Relaxed point defects in ScZr6N8 (Fm-3m)

Each is one defect in a periodic cell, named by the atoms that it adds and removes. Nearby atoms may have rearranged, and its site needn't be the most stable one. Unless it was free, the lattice is the bulk crystal's, which may come from another functional.

Ti in place of one Sc atom (N48Sc5TiZr36), relaxed in r2SCAN:
90
Lattice="9.078 -4.539 4.539 18.156 0 0 13.617 -4.539 18.156" pbc="T T T"
Ti 0 0 0
N 2.1 0 0
N 6.891 0 0
Sc 9.078 0 0
N 11.265 0 0
N 16.056 0 0
Zr 4.539 -2.27 2.27
N 6.814 -2.272 2.272
Zr 9.079 -2.264 2.264
N 11.343 -2.272 2.272
Zr 13.617 -2.27 2.27
N 15.891 -2.267 2.267
Zr 18.155 -2.275 2.275
N 20.42 -2.267 2.267
N 9.078 -2.442 4.539
N 18.156 -2.352 4.531
Zr 6.801 -2.265 4.539
Zr 11.356 -2.265 4.539
Zr 15.883 -2.272 4.538
Zr 20.429 -2.273 4.539
N 13.608 -2.187 4.542
N 22.704 -2.189 4.54
N 27.234 -4.539 6.636
N 18.156 -4.547 6.726
Zr 11.355 -4.539 6.813
Zr 15.883 -4.539 6.805
Zr 20.429 -4.54 6.806
Zr 24.957 -4.539 6.813
N 6.812 -2.271 6.805
Zr 9.078 -2.265 6.813
N 11.344 -2.273 6.807
Zr 13.617 -2.268 6.81
N 15.889 -2.269 6.81
Zr 18.156 -2.27 6.808
N 20.424 -2.268 6.809
Zr 22.695 -2.268 6.81
N 13.608 -4.538 6.889
N 22.704 -4.536 6.891
N 11.43 -4.54 9.07
Sc 13.617 -4.539 9.078
N 15.804 -4.547 9.077
N 20.507 -4.548 9.076
Sc 22.695 -4.538 9.079
N 24.883 -4.541 9.069
N 13.619 -2.355 9.079
N 22.693 -2.351 9.089
Zr 6.809 -2.27 9.078
Zr 15.887 -2.27 9.078
Zr 20.423 -2.271 9.078
Zr 11.348 -4.539 11.348
N 13.615 -4.538 11.262
Zr 15.884 -4.539 11.349
Zr 20.426 -4.539 11.348
N 22.697 -4.528 11.266
Zr 24.967 -4.539 11.346
N 18.154 -4.55 11.429
N 27.236 -4.54 11.433
Zr 20.428 -6.807 13.617
N 18.158 -6.727 13.606
N 27.232 -6.723 13.616
N 15.968 -4.537 13.626
Sc 18.156 -4.54 13.616
N 20.344 -4.53 13.619
N 25.047 -4.531 13.618
Sc 27.234 -4.539 13.617
N 29.421 -4.538 13.625
N 18.147 -4.542 15.804
N 27.243 -4.54 15.806
Zr 18.156 -6.81 15.885
N 20.428 -6.81 15.886
Zr 22.695 -6.808 15.887
N 24.963 -6.809 15.885
Zr 27.234 -6.81 15.885
N 29.507 -6.805 15.888
Zr 31.773 -6.813 15.882
N 34.039 -6.807 15.89
Zr 15.895 -4.539 15.882
Zr 20.422 -4.538 15.889
Zr 24.968 -4.539 15.89
Zr 29.496 -4.539 15.882
N 22.695 -4.531 15.969
N 13.617 -4.539 16.059
N 18.147 -6.889 18.156
N 27.243 -6.891 18.153
Zr 20.422 -6.805 18.156
Zr 24.968 -6.806 18.157
Zr 29.496 -6.813 18.156
Zr 34.05 -6.813 18.156
N 22.695 -6.726 18.164
N 31.773 -6.636 18.156

Ti in place of one Zr atom (N48Sc6TiZr35), relaxed in r2SCAN:
90
Lattice="9.078 -4.539 4.539 18.156 0 0 13.617 -4.539 18.156" pbc="T T T"
Zr 4.539 -2.259 2.28
N 6.806 -2.268 2.274
N 11.351 -2.27 2.272
Zr 13.617 -2.264 2.275
N 15.883 -2.267 2.269
N 20.428 -2.265 2.271
N 11.255 -4.533 4.543
N 25.057 -4.535 4.545
N 18.155 -2.354 4.539
Zr 15.891 -2.27 4.538
Zr 20.42 -2.269 4.538
N 13.613 -2.182 4.54
N 22.699 -2.181 4.541
Sc 9.078 -4.527 4.551
Zr 6.85 -2.26 4.558
N 9.079 -2.343 4.587
Zr 11.306 -2.261 4.558
N 18.157 -4.539 6.724
N 27.234 -4.492 6.735
Zr 11.306 -4.52 6.818
Zr 15.892 -4.54 6.809
Zr 20.421 -4.54 6.808
Zr 25.006 -4.52 6.817
N 6.852 -2.27 6.809
Ti 9.078 -2.27 6.809
N 11.304 -2.269 6.808
Zr 13.608 -2.27 6.809
N 15.868 -2.269 6.808
Zr 18.156 -2.27 6.809
N 20.444 -2.27 6.809
Zr 22.704 -2.269 6.808
N 13.613 -4.537 6.897
N 22.699 -4.538 6.896
N 11.424 -4.541 9.08
Sc 13.617 -4.539 9.078
N 15.81 -4.537 9.076
N 20.503 -4.537 9.076
Sc 22.695 -4.539 9.078
N 24.887 -4.541 9.08
N 13.613 -2.358 9.076
N 22.699 -2.357 9.077
Zr 6.85 -2.278 9.059
Zr 11.306 -2.279 9.059
Zr 15.892 -2.27 9.079
Zr 20.421 -2.269 9.079
Zr 15.928 -4.558 11.338
Zr 20.384 -4.558 11.339
N 13.621 -4.541 11.259
N 22.691 -4.54 11.26
Zr 24.969 -4.538 11.348
Zr 29.498 -4.538 11.347
N 18.157 -4.587 11.421
N 27.233 -4.539 11.432
N 18.156 -6.735 13.57
N 27.235 -6.724 13.617
Sc 18.156 -4.551 13.605
N 15.979 -4.545 13.613
N 20.333 -4.543 13.611
N 25.051 -4.536 13.618
Sc 27.234 -4.537 13.619
N 29.417 -4.538 13.62
N 18.156 -4.542 15.796
N 27.234 -4.545 15.804
Zr 18.156 -6.81 15.89
N 20.428 -6.81 15.882
Zr 22.695 -6.819 15.876
N 24.962 -6.813 15.885
Zr 27.234 -6.805 15.885
N 29.507 -6.811 15.887
Zr 31.773 -6.814 15.881
N 34.039 -6.808 15.884
Zr 15.887 -4.539 15.887
Zr 20.424 -4.545 15.88
Zr 24.965 -4.539 15.887
Zr 29.505 -4.533 15.893
N 13.617 -4.536 15.977
N 22.695 -4.533 15.969
N 18.156 -6.891 18.15
N 27.234 -6.899 18.153
Zr 20.426 -6.809 18.156
Zr 24.966 -6.815 18.15
Zr 29.504 -6.809 18.156
Zr 34.041 -6.802 18.162
N 22.695 -6.726 18.162
N 31.773 -6.718 18.159
N 20.512 -4.54 18.153
Sc 22.695 -4.541 18.154
N 24.878 -4.542 18.155
Zr 22.695 -6.807 20.422
Zr 31.773 -6.812 20.427

Ti in place of one N atom (N47Sc6TiZr36), relaxed in r2SCAN:
90
Lattice="9.078 -4.539 4.539 18.156 0 0 13.617 -4.539 18.156" pbc="T T T"
Ti 4.614 -0.003 0.003
Sc 9.029 0 0
N 15.985 -0.01 0.01
Sc 18.092 0 0
Zr 13.579 -2.215 2.215
N 6.779 -2.271 2.271
Zr 9.062 -2.271 2.271
N 11.324 -2.267 2.267
N 15.854 -2.268 2.268
Zr 18.136 -2.268 2.268
N 20.4 -2.271 2.271
Zr 22.657 -2.322 2.322
N 15.777 -4.532 4.532
N 20.284 -4.537 4.537
N 9.073 -2.366 4.547
N 13.584 -2.368 4.538
N 18.116 -2.361 4.542
Zr 6.795 -2.27 4.531
Zr 20.39 -2.293 4.539
Zr 15.918 -2.208 4.549
N 22.675 -2.183 4.528
Zr 11.252 -2.127 4.541
N 13.587 -4.539 6.711
N 18.118 -4.531 6.717
N 27.23 -4.537 6.713
Zr 20.386 -4.541 6.786
Zr 24.947 -4.527 6.802
N 6.778 -2.266 6.803
Zr 9.055 -2.26 6.822
N 11.319 -2.27 6.804
N 15.866 -2.278 6.811
Zr 18.139 -2.257 6.818
N 20.406 -2.262 6.818
Zr 22.67 -2.275 6.804
Zr 15.921 -4.55 6.868
N 22.671 -4.553 6.896
Zr 13.583 -2.218 6.858
Zr 11.255 -4.536 6.953
N 24.853 -4.561 9.058
N 11.411 -4.545 9.077
Sc 13.606 -4.542 9.067
N 15.78 -4.533 9.08
N 20.483 -4.538 9.075
Sc 22.672 -4.549 9.073
N 13.601 -2.362 9.064
N 22.667 -2.389 9.068
Zr 24.935 -2.296 9.079
N 13.598 -4.545 11.233
N 22.667 -4.556 11.25
Zr 11.335 -4.534 11.334
Zr 15.863 -4.546 11.348
Zr 24.944 -4.535 11.335
Zr 20.396 -4.54 11.374
N 27.218 -4.525 11.44
N 18.128 -4.529 11.467
Zr 20.405 -6.796 13.613
Zr 24.952 -6.795 13.612
Zr 29.48 -6.809 13.624
N 18.128 -6.711 13.634
N 27.215 -6.694 13.623
N 15.944 -4.536 13.616
Sc 18.133 -4.534 13.627
N 20.314 -4.519 13.639
N 25.028 -4.538 13.623
Sc 27.223 -4.528 13.62
N 29.397 -4.541 13.611
Zr 15.791 -4.541 15.744
Zr 18.122 -6.858 15.835
Zr 20.457 -4.549 15.825
N 27.214 -4.528 15.8
N 20.405 -6.811 15.895
Zr 22.678 -6.818 15.874
N 24.945 -6.818 15.879
Zr 27.209 -6.804 15.892
N 29.473 -6.803 15.883
Zr 31.75 -6.822 15.877
N 34.014 -6.804 15.887
Zr 24.929 -4.539 15.91
Zr 29.49 -4.531 15.887
N 13.612 -4.547 15.983
N 18.123 -4.538 15.985
N 22.655 -4.542 15.978
Zr 29.486 -6.802 18.144
N 22.657 -6.717 18.148
Zr 33.95 -6.953 18.153
Zr 20.46 -6.868 18.167
N 27.21 -6.896 18.17
Zr 24.925 -6.786 18.158
N 18.126 -6.711 18.156
N 31.769 -6.713 18.154

Ru in place of one Sc atom (N48RuSc5Zr36), relaxed in r2SCAN:
90
Lattice="9.078 -4.539 4.539 18.156 0 0 13.617 -4.539 18.156" pbc="T T T"
Ru 0 0 0
N 2.223 0 0
N 6.894 -0.001 0.001
Sc 9.078 0 0
N 15.933 0 0
Zr 18.157 -2.249 2.249
Zr 4.539 -2.27 2.27
N 6.819 -2.279 2.279
Zr 9.077 -2.29 2.29
N 11.337 -2.279 2.279
Zr 13.617 -2.27 2.27
N 15.897 -2.26 2.26
N 20.415 -2.26 2.26
N 20.34 -4.538 4.538
N 18.156 -2.354 4.537
Zr 6.827 -2.291 4.54
N 9.078 -2.317 4.539
Zr 11.328 -2.289 4.538
Zr 15.885 -2.267 4.538
Zr 20.427 -2.269 4.54
N 13.617 -2.185 4.538
N 22.696 -2.186 4.537
N 18.156 -4.541 6.724
Zr 11.329 -4.538 6.787
Zr 15.885 -4.538 6.809
Zr 20.427 -4.54 6.811
Zr 24.984 -4.54 6.789
N 27.234 -4.539 6.761
N 6.819 -2.279 6.8
Zr 9.078 -2.29 6.788
N 11.337 -2.278 6.799
Zr 13.616 -2.271 6.805
N 15.887 -2.269 6.808
Zr 18.156 -2.271 6.807
N 20.426 -2.27 6.809
Zr 22.696 -2.273 6.807
N 13.616 -4.541 6.892
N 22.695 -4.54 6.893
N 11.431 -4.54 9.076
Sc 13.617 -4.543 9.074
N 15.803 -4.541 9.077
N 20.51 -4.539 9.08
Sc 22.695 -4.538 9.079
N 24.88 -4.537 9.078
N 13.616 -2.356 9.076
N 22.696 -2.354 9.079
Zr 6.809 -2.27 9.078
Zr 11.345 -2.27 9.079
Zr 15.887 -2.27 9.078
Zr 20.428 -2.269 9.077
Zr 11.348 -4.539 11.348
N 13.618 -4.541 11.261
Zr 15.889 -4.538 11.347
Zr 20.426 -4.539 11.348
N 22.694 -4.538 11.263
Zr 24.962 -4.54 11.348
N 18.157 -4.54 11.432
N 27.233 -4.537 11.434
N 18.155 -6.724 13.616
N 27.235 -6.722 13.619
N 15.971 -4.541 13.617
Sc 18.156 -4.54 13.616
N 20.341 -4.539 13.615
N 25.048 -4.537 13.618
Sc 27.234 -4.535 13.621
N 29.42 -4.538 13.619
N 18.156 -4.538 15.802
N 27.235 -4.537 15.803
Zr 18.155 -6.805 15.888
N 20.426 -6.808 15.886
Zr 22.695 -6.807 15.888
N 24.965 -6.809 15.887
Zr 27.235 -6.807 15.89
N 29.514 -6.8 15.896
Zr 31.773 -6.788 15.907
N 34.032 -6.799 15.895
N 13.617 -4.539 15.934
Zr 15.867 -4.538 15.906
Zr 20.424 -4.538 15.884
Zr 24.966 -4.54 15.886
Zr 29.522 -4.54 15.908
N 22.695 -4.537 15.971
N 18.155 -6.892 18.158
N 27.234 -6.893 18.157
Zr 20.424 -6.809 18.155
Zr 24.966 -6.811 18.157
Zr 29.523 -6.789 18.157
N 31.773 -6.761 18.156
Zr 34.024 -6.787 18.155
N 22.695 -6.724 18.158

Ru in place of one Zr atom (N48RuSc6Zr35), relaxed in r2SCAN:
90
Lattice="9.078 -4.539 4.539 18.156 0 0 13.617 -4.539 18.156" pbc="T T T"
Zr 4.539 -2.266 2.273
N 6.814 -2.266 2.289
N 11.347 -2.272 2.282
Zr 13.617 -2.268 2.271
N 15.887 -2.257 2.267
N 20.42 -2.25 2.273
N 18.155 -2.361 4.537
N 9.079 -2.344 4.502
Zr 15.895 -2.272 4.536
Zr 20.42 -2.274 4.536
N 13.6 -2.181 4.546
N 22.71 -2.182 4.548
Sc 9.078 -4.518 4.56
N 11.245 -4.523 4.553
N 25.067 -4.525 4.555
Zr 6.861 -2.256 4.559
Zr 11.293 -2.256 4.561
N 27.233 -4.576 6.734
N 18.157 -4.541 6.717
Zr 11.295 -4.519 6.822
Zr 15.892 -4.542 6.804
Zr 20.417 -4.542 6.806
Zr 25.019 -4.517 6.822
N 6.828 -2.269 6.808
Ru 9.078 -2.27 6.809
N 11.328 -2.27 6.809
Zr 13.639 -2.268 6.807
N 15.867 -2.27 6.809
Zr 18.156 -2.27 6.809
N 20.445 -2.269 6.808
Zr 22.673 -2.271 6.81
N 13.602 -4.53 6.896
N 22.712 -4.532 6.897
N 11.42 -4.538 9.077
Sc 13.617 -4.539 9.078
N 15.814 -4.54 9.079
N 20.497 -4.54 9.079
Sc 22.695 -4.539 9.078
N 24.893 -4.538 9.077
N 13.602 -2.357 9.069
N 22.712 -2.358 9.071
Zr 6.863 -2.283 9.056
Zr 11.295 -2.283 9.058
Zr 15.939 -4.559 11.334
Zr 20.371 -4.561 11.334
N 13.632 -4.548 11.26
N 22.678 -4.546 11.259
Zr 24.973 -4.536 11.35
Zr 11.342 -4.536 11.352
N 18.157 -4.502 11.422
N 27.233 -4.537 11.439
Zr 24.97 -6.804 13.62
Zr 29.495 -6.806 13.62
N 27.235 -6.717 13.619
N 15.989 -4.555 13.603
Sc 18.156 -4.56 13.596
N 20.323 -4.553 13.601
N 25.049 -4.536 13.618
Sc 27.234 -4.537 13.619
N 29.419 -4.538 13.62
N 18.155 -6.734 13.654
N 18.154 -4.529 15.805
N 27.238 -4.544 15.807
Zr 18.159 -6.805 15.915
N 20.42 -6.812 15.867
Zr 22.695 -6.812 15.883
N 24.97 -6.828 15.883
Zr 27.231 -6.78 15.89
N 29.503 -6.821 15.889
Zr 31.773 -6.81 15.885
N 34.043 -6.806 15.874
Zr 15.887 -4.539 15.887
Zr 20.421 -4.549 15.885
Zr 24.965 -4.539 15.887
Zr 29.508 -4.529 15.888
N 13.619 -4.549 15.968
N 22.691 -4.534 15.966
Zr 24.969 -6.81 18.146
N 31.771 -6.727 18.146
N 18.152 -6.888 18.151
N 27.236 -6.89 18.166
Zr 20.426 -6.809 18.156
Zr 29.504 -6.809 18.156
Zr 34.038 -6.807 18.166
N 22.699 -6.729 18.161
N 20.51 -4.54 18.153
Sc 22.695 -4.541 18.154
N 24.88 -4.542 18.155
Zr 22.692 -6.812 20.397
Zr 31.776 -6.837 20.422

Ru in place of one N atom (N47RuSc6Zr36), relaxed in r2SCAN:
90
Lattice="9.078 -4.539 4.539 18.156 0 0 13.617 -4.539 18.156" pbc="T T T"
Ru 3.34 -0.001 0.001
N 6.892 -0.004 0.004
Sc 9.065 0 0
Sc 18.132 0 0
Zr 4.505 -2.246 2.246
N 11.309 -2.235 2.235
N 6.786 -2.269 2.269
Zr 9.066 -2.259 2.259
Zr 13.581 -2.293 2.293
N 15.865 -2.27 2.27
Zr 18.147 -2.281 2.281
N 20.385 -2.303 2.303
N 20.334 -4.538 4.538
N 25.063 -4.535 4.535
N 9.063 -2.363 4.539
N 18.149 -2.357 4.541
Zr 6.787 -2.265 4.539
Zr 15.893 -2.268 4.536
Zr 11.262 -2.174 4.538
N 13.642 -2.196 4.539
N 22.681 -2.182 4.536
Zr 20.425 -2.288 4.556
N 18.149 -4.536 6.723
N 27.219 -4.539 6.713
Zr 15.893 -4.536 6.817
Zr 20.426 -4.523 6.79
Zr 24.944 -4.546 6.807
N 6.793 -2.274 6.8
Zr 9.065 -2.252 6.817
Zr 13.583 -2.293 6.788
N 15.872 -2.277 6.805
Zr 18.152 -2.271 6.816
N 20.421 -2.262 6.814
Zr 22.689 -2.259 6.816
N 11.307 -2.233 6.848
Zr 11.261 -4.538 6.904
N 13.64 -4.539 6.884
N 22.684 -4.542 6.894
N 15.8 -4.551 9.072
N 11.429 -4.534 9.108
Sc 13.602 -4.538 9.071
N 20.509 -4.512 9.079
Sc 22.678 -4.549 9.075
N 24.877 -4.54 9.072
N 13.602 -2.358 9.075
N 22.694 -2.356 9.075
Zr 15.874 -2.277 9.076
Zr 24.962 -2.3 9.06
Zr 24.961 -4.562 11.322
N 13.614 -4.539 11.264
Zr 15.875 -4.536 11.337
N 22.682 -4.544 11.256
N 18.155 -4.536 11.434
Zr 20.423 -4.521 11.378
N 27.219 -4.536 11.436
Zr 29.491 -4.537 11.355
Zr 20.422 -6.783 13.64
Zr 29.492 -6.798 13.614
N 18.143 -6.717 13.622
N 27.231 -6.725 13.617
N 25.046 -4.569 13.612
N 15.97 -4.54 13.59
Sc 18.139 -4.536 13.627
N 20.338 -4.533 13.618
Sc 27.219 -4.532 13.616
N 29.417 -4.533 13.629
Zr 15.801 -4.538 15.791
N 18.181 -4.539 15.813
N 27.22 -4.536 15.799
Zr 18.122 -6.788 15.91
N 20.411 -6.805 15.894
Zr 22.691 -6.816 15.888
N 24.96 -6.814 15.879
Zr 27.228 -6.816 15.876
N 29.488 -6.8 15.891
Zr 31.76 -6.817 15.869
N 34.002 -6.848 15.85
Zr 24.964 -4.556 15.905
Zr 20.432 -4.536 15.885
Zr 29.482 -4.539 15.882
N 13.602 -4.539 15.98
N 22.688 -4.541 15.974
Zr 24.965 -6.79 18.14
N 18.179 -6.884 18.156
N 27.223 -6.894 18.159
Zr 33.956 -6.904 18.155
Zr 20.432 -6.817 18.153
Zr 29.483 -6.807 18.163
N 22.688 -6.723 18.153
N 31.758 -6.713 18.156

Hf in place of one Sc atom (HfN48Sc5Zr36), relaxed in r2SCAN:
90
Lattice="9.078 -4.539 4.539 18.156 0 0 13.617 -4.539 18.156" pbc="T T T"
Hf 0 0 0
N 2.168 0 0
N 6.887 0 0
Sc 9.078 0 0
N 11.269 0 0
N 15.988 0 0
Zr 9.079 -2.247 2.247
Zr 4.539 -2.27 2.27
N 6.812 -2.269 2.269
N 11.342 -2.269 2.269
Zr 13.617 -2.27 2.27
N 15.892 -2.27 2.27
Zr 18.155 -2.292 2.292
N 20.422 -2.27 2.27
N 9.078 -2.373 4.539
N 18.156 -2.357 4.534
Zr 11.371 -2.25 4.538
Zr 15.876 -2.276 4.54
Zr 20.436 -2.274 4.542
Zr 6.784 -2.248 4.54
N 13.611 -2.185 4.543
N 22.701 -2.184 4.541
N 18.156 -4.544 6.721
N 27.234 -4.539 6.705
Zr 11.372 -4.538 6.83
Zr 15.876 -4.536 6.804
Zr 20.436 -4.538 6.802
Zr 24.941 -4.54 6.828
N 6.81 -2.268 6.808
N 11.346 -2.27 6.81
Zr 13.619 -2.262 6.815
N 15.889 -2.27 6.81
Zr 18.156 -2.274 6.804
N 20.423 -2.268 6.808
Zr 22.693 -2.263 6.816
Zr 9.078 -2.25 6.828
N 13.611 -4.537 6.894
N 22.701 -4.535 6.893
N 11.435 -4.539 9.075
Sc 13.617 -4.533 9.084
N 15.799 -4.542 9.078
N 20.51 -4.545 9.076
Sc 22.695 -4.538 9.079
N 24.88 -4.541 9.072
N 13.619 -2.351 9.081
N 22.693 -2.354 9.085
Zr 6.809 -2.27 9.078
Zr 15.887 -2.27 9.078
Zr 20.42 -2.276 9.075
Zr 11.348 -4.539 11.348
N 13.615 -4.536 11.266
Zr 20.426 -4.539 11.348
N 22.697 -4.532 11.263
Zr 24.97 -4.542 11.341
Zr 15.881 -4.536 11.354
N 18.154 -4.546 11.432
N 27.236 -4.542 11.429
Zr 20.431 -6.802 13.62
N 18.158 -6.724 13.61
N 27.232 -6.727 13.614
N 15.971 -4.537 13.623
Sc 18.156 -4.54 13.616
N 20.341 -4.533 13.619
N 25.052 -4.536 13.617
Sc 27.234 -4.545 13.611
N 29.416 -4.539 13.62
N 18.15 -4.543 15.802
N 27.24 -4.541 15.801
Zr 18.158 -6.815 15.879
N 20.428 -6.81 15.887
Zr 22.695 -6.804 15.891
N 24.962 -6.808 15.885
Zr 27.232 -6.816 15.88
N 29.505 -6.808 15.885
Zr 31.773 -6.828 15.867
N 34.041 -6.81 15.887
Zr 15.91 -4.538 15.867
Zr 20.415 -4.54 15.893
Zr 24.975 -4.542 15.891
Zr 29.479 -4.54 15.865
N 13.617 -4.539 15.99
N 22.695 -4.534 15.974
N 18.15 -6.894 18.154
N 27.24 -6.893 18.152
Zr 20.415 -6.804 18.153
Zr 24.975 -6.802 18.155
Zr 29.48 -6.828 18.157
Zr 34.067 -6.83 18.155
N 22.695 -6.721 18.161
N 31.773 -6.705 18.156

Hf in place of one Zr atom (HfN48Sc6Zr35), relaxed in r2SCAN:
90
Lattice="9.078 -4.539 4.539 18.156 0 0 13.617 -4.539 18.156" pbc="T T T"
N 6.892 0 0
N 11.264 0 0
N 6.811 -2.269 2.271
Zr 9.078 -2.266 2.27
N 11.345 -2.27 2.27
Zr 13.617 -2.27 2.269
N 15.889 -2.269 2.269
Zr 18.156 -2.269 2.273
N 20.423 -2.268 2.27
Sc 9.078 -4.535 4.543
N 11.263 -4.538 4.54
Sc 18.156 -4.537 4.541
N 25.049 -4.538 4.54
N 18.156 -2.354 4.538
Zr 6.805 -2.269 4.538
Zr 11.351 -2.269 4.537
Zr 15.881 -2.27 4.54
Zr 20.431 -2.27 4.541
N 13.614 -2.186 4.539
N 22.698 -2.186 4.539
N 9.078 -2.351 4.563
N 18.156 -4.54 6.724
N 27.235 -4.515 6.727
Zr 11.351 -4.54 6.809
Zr 15.881 -4.537 6.808
Zr 20.431 -4.538 6.808
Zr 24.961 -4.541 6.809
N 6.838 -2.269 6.808
Hf 9.078 -2.27 6.809
N 11.318 -2.27 6.809
Zr 13.615 -2.269 6.808
N 15.888 -2.27 6.809
Zr 18.156 -2.27 6.809
N 20.424 -2.269 6.808
Zr 22.697 -2.27 6.809
N 13.614 -4.539 6.892
N 22.698 -4.539 6.892
N 11.434 -4.539 9.078
Sc 13.617 -4.539 9.078
N 15.8 -4.539 9.078
N 20.512 -4.539 9.078
Sc 22.695 -4.539 9.078
N 24.878 -4.539 9.078
N 13.614 -2.353 9.078
N 22.698 -2.353 9.078
Zr 11.351 -2.27 9.079
Zr 20.431 -2.269 9.077
Zr 24.961 -2.27 9.08
Zr 11.353 -4.541 11.348
N 13.62 -4.539 11.264
Zr 15.883 -4.538 11.347
Zr 20.429 -4.537 11.347
N 22.692 -4.539 11.264
Zr 24.959 -4.54 11.348
N 18.156 -4.563 11.429
N 27.234 -4.538 11.432
Zr 24.959 -6.808 13.615
N 18.156 -6.727 13.593
N 27.234 -6.724 13.618
N 15.971 -4.54 13.616
Sc 18.156 -4.543 13.613
N 20.341 -4.54 13.616
N 25.048 -4.539 13.617
Sc 27.234 -4.541 13.615
N 29.42 -4.539 13.617
N 18.155 -4.543 15.798
N 27.235 -4.542 15.801
Zr 18.156 -6.812 15.886
N 20.423 -6.809 15.885
Zr 22.695 -6.806 15.889
N 24.967 -6.81 15.886
Zr 27.234 -6.809 15.883
N 29.501 -6.809 15.887
Zr 31.773 -6.808 15.887
N 34.045 -6.808 15.886
Zr 15.887 -4.539 15.887
Zr 20.426 -4.538 15.886
Zr 24.965 -4.539 15.887
Zr 29.503 -4.54 15.887
N 13.618 -4.535 15.975
N 22.694 -4.536 15.972
N 18.155 -6.894 18.153
N 27.235 -6.897 18.152
Zr 20.426 -6.809 18.156
Zr 24.964 -6.809 18.157
Zr 29.504 -6.809 18.156
Zr 34.043 -6.808 18.155
N 22.696 -6.723 18.159
N 31.772 -6.72 18.161
Zr 36.312 -6.811 20.423

Hf in place of one N atom (HfN47Sc6Zr36), relaxed in r2SCAN:
90
Lattice="9.078 -4.539 4.539 18.156 0 0 13.617 -4.539 18.156" pbc="T T T"
Hf 4.573 0 0
Sc 9.034 -0.001 0.001
N 15.99 -0.012 0.012
Zr 13.582 -2.189 2.189
N 6.779 -2.273 2.273
Zr 9.061 -2.272 2.272
N 11.325 -2.261 2.261
N 15.855 -2.266 2.266
Zr 18.135 -2.267 2.267
N 20.4 -2.276 2.276
Zr 22.658 -2.347 2.347
N 15.792 -4.53 4.53
N 20.282 -4.536 4.536
Sc 27.181 -4.539 4.539
N 9.072 -2.365 4.549
N 18.116 -2.36 4.542
Zr 6.8 -2.276 4.532
N 13.583 -2.328 4.538
Zr 20.386 -2.294 4.543
N 22.674 -2.186 4.534
Zr 11.238 -2.112 4.539
Zr 15.94 -2.181 4.551
N 18.118 -4.53 6.717
N 27.229 -4.537 6.715
N 13.585 -4.54 6.751
Zr 20.382 -4.541 6.787
Zr 24.952 -4.522 6.795
N 6.777 -2.264 6.805
Zr 9.053 -2.258 6.825
N 11.317 -2.267 6.802
N 15.867 -2.279 6.812
Zr 18.14 -2.252 6.822
N 20.407 -2.263 6.82
Zr 22.67 -2.274 6.803
Zr 15.943 -4.553 6.895
N 22.67 -4.547 6.892
Zr 13.583 -2.194 6.883
Zr 11.24 -4.536 6.969
N 24.854 -4.558 9.057
N 11.409 -4.548 9.087
Sc 13.606 -4.544 9.072
N 15.781 -4.534 9.08
N 20.481 -4.528 9.074
Sc 22.67 -4.544 9.072
N 13.601 -2.361 9.069
N 22.666 -2.386 9.067
Zr 24.929 -2.295 9.078
N 13.599 -4.547 11.235
N 22.665 -4.551 11.253
Zr 11.339 -4.536 11.331
Zr 15.864 -4.546 11.347
Zr 24.942 -4.535 11.341
Zr 20.39 -4.539 11.373
N 27.218 -4.53 11.439
N 18.127 -4.528 11.464
Zr 20.403 -6.802 13.613
Zr 24.956 -6.792 13.614
Zr 29.481 -6.808 13.624
N 18.126 -6.714 13.629
N 27.216 -6.695 13.625
N 15.942 -4.535 13.606
Sc 18.131 -4.533 13.622
N 20.315 -4.518 13.636
N 25.026 -4.548 13.626
Sc 27.223 -4.533 13.622
N 29.398 -4.541 13.612
Zr 15.777 -4.539 15.729
Zr 18.122 -6.883 15.811
Zr 20.479 -4.551 15.798
N 27.213 -4.534 15.803
N 20.406 -6.812 15.896
Zr 22.679 -6.822 15.869
N 24.946 -6.82 15.88
Zr 27.209 -6.803 15.891
N 29.472 -6.805 15.881
Zr 31.748 -6.825 15.875
N 34.012 -6.802 15.884
N 18.122 -4.538 15.945
Zr 24.925 -4.543 15.911
Zr 29.495 -4.532 15.893
N 13.611 -4.549 15.982
N 22.655 -4.542 15.977
Zr 29.491 -6.795 18.139
N 22.657 -6.717 18.147
Zr 33.935 -6.969 18.153
Zr 20.482 -6.895 18.17
N 27.209 -6.892 18.164
N 18.124 -6.751 18.157
Zr 24.921 -6.787 18.158
N 31.768 -6.715 18.154
